Relaxed structures from a DFT study of SiN adsorbed on Si-terminated MnP-type RhSi(011) (axes b < a < c)

They can include metastable forms and reference structures, such as a clean host or a free molecule. Learned potentials proposed many of the starting structures, and made any amorphous part.

A slab (NRh48Si49), relaxed in rev-vdW-DF2 with the first 48 atoms held:
98
Lattice="13.2151 0 0 -5.5688 11.9845 0 0 0 22.5" pbc="T T F"
Si 12.645 1.027 6
Si 5.431 1.414 6
Si 7.949 4.023 6
Si 0.735 4.41 6
Si 3.253 7.019 6
Si 9.255 7.406 6
Si -1.443 10.016 6
Si 4.559 10.403 6
Rh 10.353 0.718 6.726
Rh 1.421 2.201 6.726
Rh 5.657 3.714 6.726
Rh 9.94 5.197 6.726
Rh 0.961 6.71 6.726
Rh 5.244 8.194 6.726
Rh -3.735 9.707 6.726
Rh 0.548 11.19 6.726
Rh 3.475 0.243 6.992
Rh 7.711 1.756 6.992
Rh -1.221 3.239 6.992
Rh 3.015 4.752 6.992
Rh 7.298 6.235 6.992
Rh -1.681 7.748 6.992
Rh 2.602 9.231 6.992
Rh 6.838 10.744 6.992
Si 3.701 2.543 7.718
Si 9.702 2.93 7.718
Si -0.995 5.539 7.718
Si 5.006 5.926 7.718
Si 7.524 8.535 7.718
Si 0.31 8.922 7.718
Si 2.828 11.531 7.718
Si -4.386 11.918 7.718
Si 0.161 2.173 8.795
Si 6.162 2.559 8.795
Si 8.68 5.169 8.795
Si 1.466 5.556 8.795
Si 3.984 8.165 8.795
Si -3.23 8.552 8.795
Si -0.712 11.161 8.795
Si 5.289 11.548 8.795
Rh 6.848 0.35 9.521
Rh 11.084 1.863 9.521
Rh 2.152 3.346 9.521
Rh 6.388 4.859 9.521
Rh -2.544 6.343 9.521
Rh 1.692 7.856 9.521
Rh 5.975 9.339 9.521
Rh -3.004 10.852 9.521
Rh 4.218 1.397 9.735
Rh 8.436 2.915 9.723
Rh -0.474 4.391 9.714
Rh 3.745 5.914 9.737
Rh 8.049 7.391 9.737
Rh -0.952 8.91 9.732
Rh 3.351 10.38 9.73
Rh 7.576 11.914 9.746
Si 9.118 0.72 10.484
Si 1.912 1.091 10.514
Si 4.429 3.702 10.488
Si 10.438 4.076 10.469
Si -0.272 6.7 10.477
Si 5.755 7.073 10.482
Si 8.253 9.696 10.49
Si 1.055 10.071 10.487
Si 11.642 0.779 11.611
Si 0.953 3.45 11.631
Si 5.612 0.462 11.67
Si 7.019 3.775 11.658
Si 9.446 6.437 11.678
Si 2.317 6.784 11.667
Si 4.743 9.433 11.659
Si -2.387 9.778 11.667
Rh -1.316 3.125 12.217
Rh 3.288 0.183 12.261
Rh 7.718 1.561 12.266
Rh 3.018 4.571 12.282
Rh 7.149 6.153 12.255
Rh -1.686 7.557 12.266
Rh 2.431 9.145 12.269
Rh 6.838 10.568 12.257
Rh 4.135 11.595 12.435
Rh 5.019 2.637 12.507
Rh 9.248 4.105 12.484
Rh 0.321 5.623 12.48
Rh 4.546 7.151 12.503
Rh 8.837 8.63 12.512
Rh -0.165 10.157 12.502
Rh 0.681 1.164 12.736
Si 5.254 4.941 13.042
Si -1.984 5.296 13.041
Si 0.537 7.932 13.039
Si 2.731 2.346 13.081
Si 6.537 8.335 13.058
Si -4.154 10.926 13.081
Si 1.846 11.333 13.058
Si 9.862 1.923 13.376
Si 12.252 1.789 14.269
N 10.701 1.599 14.841

A slab (NRh48Si49), relaxed in rev-vdW-DF2 with the first 48 atoms held:
98
Lattice="13.2151 0 0 -5.5688 11.9845 0 0 0 22.5" pbc="T T F"
Si 12.645 1.027 6
Si 5.431 1.414 6
Si 7.949 4.023 6
Si 0.735 4.41 6
Si 3.253 7.019 6
Si 9.255 7.406 6
Si -1.443 10.016 6
Si 4.559 10.403 6
Rh 10.353 0.718 6.726
Rh 1.421 2.201 6.726
Rh 5.657 3.714 6.726
Rh 9.94 5.197 6.726
Rh 0.961 6.71 6.726
Rh 5.244 8.194 6.726
Rh -3.735 9.707 6.726
Rh 0.548 11.19 6.726
Rh 3.475 0.243 6.992
Rh 7.711 1.756 6.992
Rh -1.221 3.239 6.992
Rh 3.015 4.752 6.992
Rh 7.298 6.235 6.992
Rh -1.681 7.748 6.992
Rh 2.602 9.231 6.992
Rh 6.838 10.744 6.992
Si 3.701 2.543 7.718
Si 9.702 2.93 7.718
Si -0.995 5.539 7.718
Si 5.006 5.926 7.718
Si 7.524 8.535 7.718
Si 0.31 8.922 7.718
Si 2.828 11.531 7.718
Si -4.386 11.918 7.718
Si 0.161 2.173 8.795
Si 6.162 2.559 8.795
Si 8.68 5.169 8.795
Si 1.466 5.556 8.795
Si 3.984 8.165 8.795
Si -3.23 8.552 8.795
Si -0.712 11.161 8.795
Si 5.289 11.548 8.795
Rh 6.848 0.35 9.521
Rh 11.084 1.863 9.521
Rh 2.152 3.346 9.521
Rh 6.388 4.859 9.521
Rh -2.544 6.343 9.521
Rh 1.692 7.856 9.521
Rh 5.975 9.339 9.521
Rh -3.004 10.852 9.521
Rh 4.218 1.394 9.738
Rh 8.445 2.929 9.72
Rh -0.474 4.391 9.728
Rh 3.747 5.917 9.736
Rh 8.046 7.389 9.741
Rh -0.945 8.906 9.732
Rh 3.381 10.431 9.806
Rh 7.573 11.888 9.767
Si 9.12 0.749 10.489
Si 1.919 1.084 10.504
Si 4.428 3.703 10.478
Si 10.444 4.086 10.502
Si -0.272 6.696 10.486
Si 5.757 7.073 10.486
Si 8.262 9.683 10.479
Si 1.058 10.076 10.488
Si 11.696 0.83 11.532
Si -2.362 9.765 11.632
Si 5.621 0.452 11.666
Si 0.904 3.433 11.68
Si 7.015 3.776 11.662
Si 9.441 6.443 11.673
Si 2.314 6.778 11.667
Si 4.762 9.413 11.662
Rh 7.725 1.56 12.236
Rh 3.297 0.177 12.259
Rh -1.382 3.155 12.257
Rh 3.004 4.558 12.264
Rh 7.14 6.146 12.275
Rh -1.686 7.566 12.269
Rh 2.434 9.144 12.267
Rh 6.797 10.605 12.417
Rh 5.007 2.624 12.492
Rh 9.229 4.147 12.528
Rh 0.318 5.628 12.497
Rh 4.544 7.146 12.507
Rh 8.817 8.638 12.502
Rh -0.155 10.159 12.506
Rh 4.176 11.579 12.491
Rh 0.653 1.111 12.669
Si 5.237 4.926 13.031
Si 2.699 2.335 13.071
Si -1.984 5.319 13.061
Si 0.544 7.936 13.05
Si 6.542 8.304 13.097
Si -4.059 10.884 13.061
Si 1.85 11.339 13.086
Si 9.896 1.988 13.265
Si 12.056 0.273 14.125
N 10.413 0.725 14.321

A slab (NRh48Si49), relaxed in rev-vdW-DF2 with the first 48 atoms held:
98
Lattice="13.2151 0 0 -5.5688 11.9845 0 0 0 22.5" pbc="T T F"
Si 12.645 1.027 6
Si 5.431 1.414 6
Si 7.949 4.023 6
Si 0.735 4.41 6
Si 3.253 7.019 6
Si 9.255 7.406 6
Si -1.443 10.016 6
Si 4.559 10.403 6
Rh 10.353 0.718 6.726
Rh 1.421 2.201 6.726
Rh 5.657 3.714 6.726
Rh 9.94 5.197 6.726
Rh 0.961 6.71 6.726
Rh 5.244 8.194 6.726
Rh -3.735 9.707 6.726
Rh 0.548 11.19 6.726
Rh 3.475 0.243 6.992
Rh 7.711 1.756 6.992
Rh -1.221 3.239 6.992
Rh 3.015 4.752 6.992
Rh 7.298 6.235 6.992
Rh -1.681 7.748 6.992
Rh 2.602 9.231 6.992
Rh 6.838 10.744 6.992
Si 3.701 2.543 7.718
Si 9.702 2.93 7.718
Si -0.995 5.539 7.718
Si 5.006 5.926 7.718
Si 7.524 8.535 7.718
Si 0.31 8.922 7.718
Si 2.828 11.531 7.718
Si -4.386 11.918 7.718
Si 0.161 2.173 8.795
Si 6.162 2.559 8.795
Si 8.68 5.169 8.795
Si 1.466 5.556 8.795
Si 3.984 8.165 8.795
Si -3.23 8.552 8.795
Si -0.712 11.161 8.795
Si 5.289 11.548 8.795
Rh 6.848 0.35 9.521
Rh 11.084 1.863 9.521
Rh 2.152 3.346 9.521
Rh 6.388 4.859 9.521
Rh -2.544 6.343 9.521
Rh 1.692 7.856 9.521
Rh 5.975 9.339 9.521
Rh -3.004 10.852 9.521
Rh 4.226 1.401 9.737
Rh 8.446 2.923 9.749
Rh -0.47 4.397 9.731
Rh 3.739 5.914 9.725
Rh -0.95 8.912 9.735
Rh 3.349 10.386 9.734
Rh 7.567 11.906 9.732
Rh 8.041 7.38 9.781
Si 9.118 0.709 10.49
Si 1.929 1.087 10.486
Si 4.411 3.72 10.486
Si 10.446 4.087 10.466
Si -0.268 6.706 10.485
Si 5.753 7.068 10.466
Si 8.248 9.707 10.488
Si 1.056 10.074 10.486
Si 6.979 3.794 11.613
Si 5.626 0.474 11.664
Si 11.711 0.8 11.652
Si 0.922 3.475 11.665
Si 9.447 6.486 11.657
Si 2.319 6.794 11.659
Si 4.753 9.47 11.66
Si -2.377 9.8 11.668
Rh -1.405 3.189 12.241
Rh 3.317 0.186 12.277
Rh 7.717 1.604 12.29
Rh 3.012 4.581 12.295
Rh 7.16 6.12 12.347
Rh -1.68 7.587 12.281
Rh 2.456 9.171 12.266
Rh 6.836 10.585 12.278
Rh 4.551 7.155 12.435
Rh 0.711 1.185 12.502
Rh 5.016 2.651 12.466
Rh 0.328 5.655 12.508
Rh 8.832 8.651 12.505
Rh -0.149 10.166 12.509
Rh 4.144 11.642 12.513
Rh 9.221 4.181 12.65
Si 9.96 1.943 13.048
Si -1.948 5.36 13.035
Si 0.558 7.96 13.043
Si -4.148 10.957 13.043
Si 2.71 2.359 13.055
Si 6.514 8.358 13.062
Si 1.84 11.348 13.056
Si 5.155 4.941 13.271
N 6.386 5.26 14.424
Si 7.933 4.647 14.541

A slab (NRh48Si49), relaxed in rev-vdW-DF2 with the first 48 atoms held:
98
Lattice="13.2151 0 0 -5.5688 11.9845 0 0 0 22.5" pbc="T T F"
Si 12.645 1.027 6
Si 5.431 1.414 6
Si 7.949 4.023 6
Si 0.735 4.41 6
Si 3.253 7.019 6
Si 9.255 7.406 6
Si -1.443 10.016 6
Si 4.559 10.403 6
Rh 10.353 0.718 6.726
Rh 1.421 2.201 6.726
Rh 5.657 3.714 6.726
Rh 9.94 5.197 6.726
Rh 0.961 6.71 6.726
Rh 5.244 8.194 6.726
Rh -3.735 9.707 6.726
Rh 0.548 11.19 6.726
Rh 3.475 0.243 6.992
Rh 7.711 1.756 6.992
Rh -1.221 3.239 6.992
Rh 3.015 4.752 6.992
Rh 7.298 6.235 6.992
Rh -1.681 7.748 6.992
Rh 2.602 9.231 6.992
Rh 6.838 10.744 6.992
Si 3.701 2.543 7.718
Si 9.702 2.93 7.718
Si -0.995 5.539 7.718
Si 5.006 5.926 7.718
Si 7.524 8.535 7.718
Si 0.31 8.922 7.718
Si 2.828 11.531 7.718
Si -4.386 11.918 7.718
Si 0.161 2.173 8.795
Si 6.162 2.559 8.795
Si 8.68 5.169 8.795
Si 1.466 5.556 8.795
Si 3.984 8.165 8.795
Si -3.23 8.552 8.795
Si -0.712 11.161 8.795
Si 5.289 11.548 8.795
Rh 6.848 0.35 9.521
Rh 11.084 1.863 9.521
Rh 2.152 3.346 9.521
Rh 6.388 4.859 9.521
Rh -2.544 6.343 9.521
Rh 1.692 7.856 9.521
Rh 5.975 9.339 9.521
Rh -3.004 10.852 9.521
Rh 4.234 1.408 9.734
Rh -0.469 4.391 9.737
Rh 3.744 5.918 9.73
Rh 8.046 7.389 9.718
Rh -0.947 8.916 9.736
Rh 3.351 10.391 9.734
Rh 7.572 11.909 9.737
Rh 8.431 2.893 9.791
Si 9.118 0.697 10.515
Si 1.939 1.086 10.492
Si 4.426 3.731 10.479
Si 10.457 4.078 10.488
Si -0.263 6.7 10.48
Si 5.747 7.081 10.49
Si 8.249 9.694 10.49
Si 1.067 10.07 10.478
Si 5.66 0.44 11.638
Si 6.97 3.829 11.61
Si 11.718 0.805 11.661
Si 0.962 3.469 11.674
Si 9.442 6.464 11.656
Si 2.341 6.766 11.672
Si 4.751 9.463 11.675
Si -2.379 9.789 11.671
Rh 7.151 6.18 12.214
Rh 3.325 0.16 12.268
Rh -1.357 3.177 12.273
Rh 3.074 4.561 12.289
Rh -1.671 7.577 12.264
Rh 2.459 9.149 12.256
Rh 6.835 10.58 12.271
Rh 0.733 1.181 12.51
Rh 5.023 2.555 12.46
Rh 9.232 4.165 12.496
Rh 0.333 5.635 12.498
Rh 4.554 7.144 12.513
Rh 8.839 8.64 12.514
Rh -0.138 10.149 12.499
Rh 4.126 11.664 12.541
Rh 7.674 1.66 12.641
Si -1.984 5.348 13.032
Si 0.562 7.934 13.036
Si -4.144 10.945 13.046
Si 10.003 1.971 13.081
Si 2.736 2.346 13.094
Si 6.534 8.33 13.068
Si 1.851 11.292 13.095
Si 5.263 4.988 13.378
Si 6.576 2.963 14.238
N 6.101 4.465 14.801

A slab (NRh48Si49), relaxed in rev-vdW-DF2 with the first 48 atoms held:
98
Lattice="13.2151 0 0 -5.5688 11.9845 0 0 0 22.5" pbc="T T F"
Si 12.645 1.027 6
Si 5.431 1.414 6
Si 7.949 4.023 6
Si 0.735 4.41 6
Si 3.253 7.019 6
Si 9.255 7.406 6
Si -1.443 10.016 6
Si 4.559 10.403 6
Rh 10.353 0.718 6.726
Rh 1.421 2.201 6.726
Rh 5.657 3.714 6.726
Rh 9.94 5.197 6.726
Rh 0.961 6.71 6.726
Rh 5.244 8.194 6.726
Rh -3.735 9.707 6.726
Rh 0.548 11.19 6.726
Rh 3.475 0.243 6.992
Rh 7.711 1.756 6.992
Rh -1.221 3.239 6.992
Rh 3.015 4.752 6.992
Rh 7.298 6.235 6.992
Rh -1.681 7.748 6.992
Rh 2.602 9.231 6.992
Rh 6.838 10.744 6.992
Si 3.701 2.543 7.718
Si 9.702 2.93 7.718
Si -0.995 5.539 7.718
Si 5.006 5.926 7.718
Si 7.524 8.535 7.718
Si 0.31 8.922 7.718
Si 2.828 11.531 7.718
Si -4.386 11.918 7.718
Si 0.161 2.173 8.795
Si 6.162 2.559 8.795
Si 8.68 5.169 8.795
Si 1.466 5.556 8.795
Si 3.984 8.165 8.795
Si -3.23 8.552 8.795
Si -0.712 11.161 8.795
Si 5.289 11.548 8.795
Rh 6.848 0.35 9.521
Rh 11.084 1.863 9.521
Rh 2.152 3.346 9.521
Rh 6.388 4.859 9.521
Rh -2.544 6.343 9.521
Rh 1.692 7.856 9.521
Rh 5.975 9.339 9.521
Rh -3.004 10.852 9.521
Rh 4.222 1.395 9.728
Rh 8.443 2.921 9.736
Rh -0.473 4.393 9.741
Rh 3.751 5.91 9.732
Rh 3.346 10.382 9.738
Rh 7.572 11.918 9.719
Rh 8.077 7.435 9.806
Rh -0.946 8.892 9.767
Si 9.124 0.707 10.478
Si 1.925 1.09 10.502
Si 4.424 3.7 10.486
Si 10.453 4.077 10.486
Si -0.257 6.687 10.478
Si 5.754 7.08 10.487
Si 8.248 9.737 10.489
Si 1.046 10.072 10.504
Si -2.392 9.819 11.533
Si 2.335 6.77 11.632
Si 5.6 0.437 11.68
Si 11.711 0.78 11.662
Si 0.922 3.447 11.673
Si 7.011 3.782 11.667
Si 9.459 6.417 11.661
Si 4.748 9.44 11.666
Rh 6.853 10.548 12.237
Rh 3.314 0.16 12.257
Rh 7.7 1.562 12.264
Rh -1.379 3.15 12.275
Rh 3.01 4.571 12.269
Rh 7.13 6.148 12.267
Rh 2.425 9.166 12.259
Rh -1.721 7.609 12.419
Rh 0.71 1.151 12.528
Rh 5.015 2.632 12.497
Rh 9.24 4.151 12.507
Rh 0.298 5.642 12.502
Rh 4.541 7.163 12.506
Rh 8.872 8.583 12.491
Rh 4.135 11.613 12.492
Rh -0.219 10.1 12.67
Si 9.934 1.931 13.031
Si 5.24 4.94 13.05
Si 2.712 2.324 13.062
Si -1.977 5.308 13.097
Si 0.637 7.888 13.061
Si 6.546 8.343 13.086
Si 1.826 11.324 13.071
Si -4.192 10.977 13.265
Si -2.031 9.261 14.127
N -3.675 9.713 14.32
